Relaxed surfaces of Ag2Al2Te3Se (C2)

Miller indices refer to the conventional cell with roughly a = 13.3 Å, b = 6.4 Å, c = 6.3 Å, beta = 117.6°. A slab's termination, or an adsorbate's site, needn't be the most stable one. Unless it was free, the lattice is the bulk crystal's, which may come from another functional.

A (110) slab (6 Ag, 6 Al, 3 Se and 9 Te atoms), relaxed in r2SCAN+rVV10 with the first 10 atoms held:
24
Lattice="6.218 0 0 -3.0016 6.6537 0 0 0 30.08" pbc="T T F"
Te 0 2.115 11.795
Ag -1.595 4.204 12.743
Te 0.174 6.257 13.316
Ag 1.595 1.748 14.06
Se 3.109 3.779 14.897
Al 1.653 5.64 15.379
Te -0.174 1.09 16.087
Al 4.565 3.15 16.715
Te 0 5.087 17.337
Ag 1.407 0.523 18.285
Te 0.652 3.298 7.394
Ag 4.795 1.956 8.253
Ag -1.053 4.829 8.859
Se 2.979 0.693 9.427
Al 1.553 2.672 9.729
Te 3.013 4.74 10.536
Al 4.566 0.185 11.179
Te 3.195 2.576 18.861
Ag 1.371 4.513 19.696
Se 2.983 6.619 20.302
Al 4.664 1.94 20.945
Al -1.24 6.202 21.482
Te -0.134 3.923 21.914
Te 2.958 1.345 22.795

A (101) slab (10 Ag, 10 Al, 5 Se and 15 Te atoms), relaxed in r2SCAN+rVV10 with the first 8 atoms held:
40
Lattice="6.2893 0 0 0 16.9378 0 0 0 23.208" pbc="T T F"
Te 4.628 4.651 11.521
Ag 0.008 6.858 11.505
Se 4.851 0.504 11.604
Al 6.155 2.532 11.593
Te 4.475 8.973 11.604
Al 6.155 15.413 11.615
Ag 0.008 11.088 11.703
Te 4.628 13.294 11.687
Te 4.385 0.017 6.756
Te 4.276 4.587 7.124
Se 4.816 12.971 7.108
Te 4.536 8.923 7.331
Ag 5.513 2.256 7.905
Al 5.582 15.093 7.887
Al 5.712 11.051 8.102
Ag 5.803 6.546 8.174
Ag 3.48 0.541 9.303
Al 3.053 4.672 9.338
Ag 3.263 13.276 9.281
Al 3.002 8.736 9.434
Te 1.597 10.991 9.428
Te 1.33 15.319 9.432
Te 1.476 2.548 9.515
Se 1.73 6.735 9.498
Se 1.73 11.211 13.71
Te 1.476 15.398 13.693
Te 1.33 2.627 13.776
Te 1.597 6.955 13.78
Al 3.002 9.21 13.774
Ag 3.48 0.467 13.905
Ag 3.263 4.67 13.927
Al 3.053 13.274 13.87
Ag 5.803 11.4 15.034
Al 5.712 6.895 15.106
Al 5.582 2.853 15.321
Ag 5.513 15.689 15.303
Te 4.536 9.023 15.877
Se 4.816 4.975 16.1
Te 4.276 13.359 16.084
Te 4.385 0.991 16.452

A (11-1) slab (6 Ag, 6 Al, 3 Se and 9 Te atoms), relaxed in r2SCAN+rVV10 with the first 8 atoms held:
24
Lattice="7.2994 0 0 -2.033 7.1052 0 0 0 25.6762" pbc="T T F"
Te 0.629 1.014 11.621
Al 0.805 3.627 11.749
Ag 3.335 7.008 11.751
Se 3.1 4.354 11.886
Al 4.272 3.605 13.856
Te -0.541 4.409 13.854
Te 4.224 0.993 14.025
Ag 1.619 0.063 14.055
Te 3.432 4.585 6.745
Se 0.614 0.74 7.514
Ag 1.361 3.343 7.983
Al 3.82 6.743 7.974
Te 4.229 1.029 9.435
Ag 4.05 3.974 9.365
Al 1.795 0.058 9.462
Te -0.442 4.554 9.654
Te 3.098 4.599 15.958
Al 5.469 0.098 16.173
Se 0.432 0.973 16.289
Ag 0.337 3.873 16.465
Al -0.135 6.761 17.627
Ag 4.819 3.384 17.688
Te 4.162 0.761 18.326
Te -0.47 4.658 18.963

A (001) slab (6 Ag, 6 Al, 3 Se and 9 Te atoms), relaxed in r2SCAN+rVV10 with the first 10 atoms held:
24
Lattice="6.2893 0 0 -3.1447 6.5873 0 0 0 30.2988" pbc="T T F"
Ag 0.008 4.8 12.029
Te 1.484 0.303 12.735
Al 3.011 2.329 13.36
Se 1.706 4.25 14.012
Al 3.011 6.171 14.664
Te 4.628 1.61 15.289
Ag 0.008 3.7 15.995
Te -1.814 5.667 16.779
Ag 3.153 1.046 17.564
Te 1.484 3.136 18.27
Te -1.671 4.049 7.196
Se 1.645 1.49 8.305
Al -0.579 5.922 8.496
Al 3.029 3.295 9.089
Te 1.567 5.41 9.814
Ag 0.118 0.967 10.403
Te 4.467 2.829 11.245
Al 3.027 5.144 18.897
Se 4.884 0.515 19.502
Al -0.058 2.381 20.283
Te -1.503 4.563 20.766
Ag 2.798 0.565 21.057
Ag 2.839 3.305 21.99
Te 0.856 1.727 22.606

A (20-1) slab (6 Ag, 6 Al, 3 Se and 9 Te atoms), relaxed in r2SCAN+rVV10 with the first 10 atoms held:
24
Lattice="6.2893 0 0 -3.1447 6.6879 0 0 0 29.9441" pbc="T T F"
Ag 3.153 6.233 11.841
Te -1.661 4.034 12.652
Al 3.011 2.034 13.139
Te 4.475 0 13.909
Al -0.134 4.654 14.679
Te 1.484 2.654 15.166
Ag 0.008 0.455 15.977
Se -1.438 5.193 16.635
Ag 3.153 3.243 17.292
Te 4.628 1.044 18.103
Te 1.436 0.424 7.237
Te 4.584 2.912 8.235
Al 3.479 5.217 8.481
Al 3.014 1.047 9.181
Te 1.348 5.6 9.82
Ag -0.114 3.284 10.473
Se 1.726 1.497 11.185
Al -0.152 5.755 18.602
Te 1.297 3.686 19.342
Al -0.211 1.691 20.207
Te -1.802 6.259 20.592
Ag 3.456 3.665 20.997
Ag 3.32 0.852 21.722
Se -1.062 2.304 22.304
